Relaxed surfaces of SiPt4 (Cmmm)

Miller indices refer to the conventional cell with roughly a = 4.0 Å, b = 9.9 Å, c = 4.0 Å. A slab's termination, or an adsorbate's site, needn't be the most stable one. Unless it was free, the lattice is the bulk crystal's, which may come from another functional.

A (131) slab with CO added as an adsorbate (COPt16Si4), relaxed in RPBE with the first 10 atoms held:
22
Lattice="5.6037 0 0 -1.2734 6.622 0 0 0 21.0198" pbc="T T F"
Si 2.817 1.775 6.025
Pt 1.466 3.828 5.954
Pt 4.278 3.838 5.95
Pt 0.129 6.324 6.155
Pt 2.894 6.32 6.156
Pt 1.404 2.02 8.007
Pt 4.214 2.031 8.006
Si 4.312 6.614 8.12
Pt 0.072 4.569 8.378
Pt 2.876 4.58 8.41
Pt 1.354 0.277 10.124
Pt 4.164 0.286 10.151
Si 1.455 4.865 10.375
Pt 0.036 2.814 10.537
Pt 2.81 2.794 10.51
Pt -0.014 5.084 12.317
Pt 2.826 5.099 12.354
Si 4.185 3.066 12.475
Pt -0.084 0.964 12.666
Pt 2.745 0.972 12.681
C 1.306 1.314 14.077
O 1.329 1.578 15.226

A (131) slab with CO added as an adsorbate (COPt16Si4), relaxed in RPBE with the first 10 atoms held:
22
Lattice="5.6037 0 0 -1.2734 6.622 0 0 0 21.0198" pbc="T T F"
Si 2.817 1.775 6.025
Pt 1.466 3.828 5.954
Pt 4.278 3.838 5.95
Pt 0.129 6.324 6.155
Pt 2.894 6.32 6.156
Pt 1.404 2.02 8.007
Pt 4.214 2.031 8.006
Si 4.312 6.614 8.12
Pt 0.072 4.569 8.378
Pt 2.876 4.58 8.41
Pt 1.396 0.272 10.149
Pt 4.205 0.253 10.142
Si 1.452 4.826 10.366
Pt 0.011 2.766 10.547
Pt 2.801 2.783 10.49
Pt -0.01 5.066 12.289
Pt 2.822 5.072 12.327
Si 4.176 3.045 12.461
Pt 2.858 0.985 12.582
Pt 0.066 0.963 12.734
C 0.248 0.795 14.574
O 0.355 0.76 15.725
